Relaxed structures: Zr2Ti3Al

One point defect at a time was put into Zr2Ti3Al: Al-on-Zr antisite; Ti-on-Zr antisite; Ti interstitial. The perfect cell has 36 atoms. Its lattice was held, and the atoms relaxed.

Zr2Ti3Al (P-62c), relaxed in r2SCAN (VASP):
{"group": "P-62c", "cell": {"a": 5.308, "c": 9.366}, "sites": [["Al", "2a", 0, 0, 0], ["Ti", "6h", 0.0801, 0.7417, 0.25], ["Zr", "4f", "1/3", "2/3", 0.5295]]}

Zr2Ti3Al (P-62c), relaxed in PBEsol (VASP):
{"group": "P-62c", "cell": {"a": 5.229, "c": 9.311}, "sites": [["Al", "2a", 0, 0, 0], ["Ti", "6h", 0.0804, 0.7416, 0.25], ["Zr", "4f", "1/3", "2/3", 0.5307]]}

A neutral Al-on-Zr antisite in Zr2Ti3Al (P-62c), 36-atom cell, relaxed in r2SCAN (VASP):
{"group": "P3", "cell": {"a": 9.194, "c": 9.366}, "sites": [["Al", "1b", "1/3", "2/3", 0.0138], ["Al", "3d", 0, 0.6678, 0.4992], ["Al", "3d", 0.3355, 0.3298, 0.9999], ["Ti", "3d", 0.1948, 0.1335, 0.7512], ["Ti", "3d", 0.1964, 0.7238, 0.755], ["Ti", "3d", 0.2029, 0.7944, 0.246], ["Ti", "3d", 0.272, 0.1321, 0.2486], ["Ti", "3d", 0.5274, 0.0636, 0.2519], ["Ti", "3d", 0.532, 0.3928, 0.7501], ["Zr", "1a", 0, 0, 0.0274], ["Zr", "1a", 0, 0, 0.4729], ["Zr", "1b", "1/3", "2/3", 0.479], ["Zr", "1c", "2/3", "1/3", 0.0293], ["Zr", "1c", "2/3", "1/3", 0.472], ["Zr", "3d", 0.0031, 0.3353, 0.5293], ["Zr", "3d", 0.0058, 0.3417, 0.9707]]}

A neutral Al-on-Zr antisite in Zr2Ti3Al (P-62c), 36-atom cell, relaxed in PBEsol (VASP):
{"group": "P3", "cell": {"a": 9.057, "c": 9.311}, "sites": [["Al", "1b", "1/3", "2/3", 0.0148], ["Al", "3d", 0.3326, 0.3322, 0.4992], ["Al", "3d", 0.3349, 0.3301, 0], ["Ti", "3d", 0.1944, 0.1334, 0.7509], ["Ti", "3d", 0.1966, 0.7237, 0.7544], ["Ti", "3d", 0.2034, 0.7949, 0.2461], ["Ti", "3d", 0.2724, 0.1324, 0.2488], ["Ti", "3d", 0.5262, 0.0625, 0.2518], ["Ti", "3d", 0.532, 0.3924, 0.7506], ["Zr", "1a", 0, 0, 0.0291], ["Zr", "1a", 0, 0, 0.471], ["Zr", "1b", "1/3", "2/3", 0.4773], ["Zr", "1c", "2/3", "1/3", 0.0313], ["Zr", "1c", "2/3", "1/3", 0.4705], ["Zr", "3d", 0.0033, 0.3352, 0.5308], ["Zr", "3d", 0.005, 0.3402, 0.9692]]}

A neutral Ti-on-Zr antisite in Zr2Ti3Al (P-62c), 36-atom cell, relaxed in r2SCAN (VASP):
{"group": "P3", "cell": {"a": 9.194, "c": 9.366}, "sites": [["Al", "3d", 0.0007, 0.6674, 0.4997], ["Al", "3d", 0.3349, 0.3347, 0.0003], ["Ti", "1b", "1/3", "2/3", 0.0235], ["Ti", "3d", 0.1946, 0.1338, 0.751], ["Ti", "3d", 0.1988, 0.725, 0.7536], ["Ti", "3d", 0.1992, 0.4008, 0.2468], ["Ti", "3d", 0.2729, 0.1338, 0.2492], ["Ti", "3d", 0.5272, 0.0607, 0.2505], ["Ti", "3d", 0.5327, 0.393, 0.7493], ["Zr", "1a", 0, 0, 0.0285], ["Zr", "1a", 0, 0, 0.4714], ["Zr", "1b", "1/3", "2/3", 0.4746], ["Zr", "1c", "2/3", "1/3", 0.0289], ["Zr", "1c", "2/3", "1/3", 0.471], ["Zr", "3d", 0.0012, 0.3334, 0.5288], ["Zr", "3d", 0.0049, 0.3391, 0.9714]]}

A neutral Ti-on-Zr antisite in Zr2Ti3Al (P-62c), 36-atom cell, relaxed in PBEsol (VASP):
{"group": "P3", "cell": {"a": 9.057, "c": 9.311}, "sites": [["Al", "3d", 0.0002, 0.6654, 0.0004], ["Al", "3d", 0.0005, 0.6671, 0.4997], ["Ti", "1b", "1/3", "2/3", 0.0248], ["Ti", "3d", 0.1943, 0.1337, 0.7509], ["Ti", "3d", 0.1987, 0.4005, 0.2467], ["Ti", "3d", 0.1991, 0.725, 0.7534], ["Ti", "3d", 0.2732, 0.1338, 0.2494], ["Ti", "3d", 0.5266, 0.0601, 0.2505], ["Ti", "3d", 0.5329, 0.393, 0.7495], ["Zr", "1a", 0, 0, 0.0298], ["Zr", "1a", 0, 0, 0.4699], ["Zr", "1b", "1/3", "2/3", 0.473], ["Zr", "1c", "2/3", "1/3", 0.0304], ["Zr", "1c", "2/3", "1/3", 0.4698], ["Zr", "3d", 0.0013, 0.3333, 0.53], ["Zr", "3d", 0.0046, 0.3387, 0.9704]]}

A neutral Ti interstitial in Zr2Ti3Al (P-62c), 36-atom cell, relaxed in r2SCAN (VASP):
37
Lattice="0 9.194 0 -7.9622 -4.597 0 0 0 9.366" pbc="T T T"
Al -0.033 0.033 0.043
Zr -0.023 3.198 0.059
Zr -2.705 -1.55 0.264
Zr -5.28 3.061 0.269
Ti -5.69 -1.546 2.341
Ti -3.952 0.365 2.341
Ti -1.732 0.389 2.341
Ti -6.44 1.164 2.341
Ti -0.162 2.067 2.341
Ti -3.006 2.994 2.341
Ti -6.265 4.821 2.341
Ti -1.063 4.908 2.341
Ti -3.74 5.739 2.341
Ti -0.352 7.462 2.341
Zr -2.705 -1.55 4.419
Zr -5.28 3.061 4.414
Al -0.033 0.033 4.64
Zr -0.023 3.198 4.624
Al -5.325 0.017 4.733
Al -2.683 4.605 4.686
Zr -5.37 -3.074 4.921
Zr -2.662 1.535 4.98
Zr -0.023 6.152 5.02
Ti -6.391 -1.19 7.024
Ti -3.726 -0.348 7.024
Ti -0.476 1.541 7.024
Ti -5.782 1.567 7.024
Ti -3.766 3.4 7.024
Ti -6.388 4.219 7.024
Ti -1.107 4.255 7.024
Ti -3.192 6.16 7.024
Ti -1.145 8.013 7.024
Zr -0.023 6.152 9.029
Zr -5.37 -3.074 9.128
Zr -2.662 1.535 9.069
Al -5.325 0.017 9.316
Al -2.683 4.605 9.363

A neutral Ti interstitial in Zr2Ti3Al (P-62c), 36-atom cell, relaxed in PBEsol (VASP):
37
Lattice="0 9.0566 0 -7.8432 -4.5283 0 0 0 9.3107" pbc="T T T"
Al -0.033 0.031 0.052
Zr -0.028 3.166 0.054
Zr -2.67 -1.522 0.281
Zr -5.205 3.007 0.277
Ti -5.578 -1.538 2.328
Ti -3.924 0.387 2.328
Ti -1.708 0.389 2.328
Ti -6.367 1.137 2.328
Ti -0.113 2.035 2.328
Ti -2.942 2.948 2.328
Ti -6.147 4.734 2.328
Ti -1.052 4.822 2.328
Ti -3.664 5.653 2.328
Ti -0.331 7.341 2.328
Zr -2.67 -1.522 4.375
Zr -5.205 3.007 4.378
Al -0.033 0.031 4.603
Zr -0.028 3.166 4.602
Al -5.248 0.017 4.705
Al -2.654 4.54 4.667
Zr -5.297 -3.033 4.899
Zr -2.623 1.517 4.958
Zr -0.035 6.062 5.005
Ti -6.285 -1.188 6.983
Ti -3.661 -0.337 6.983
Ti -5.701 1.54 6.983
Ti -0.47 1.518 6.983
Ti -3.715 3.349 6.983
Ti -6.291 4.156 6.983
Ti -1.09 4.193 6.983
Ti -3.153 6.079 6.983
Ti -1.125 7.889 6.983
Zr -2.623 1.517 9.008
Zr -0.035 6.062 8.961
Zr -5.297 -3.033 9.067
Al -5.248 0.017 9.261
Al -2.654 4.54 9.299
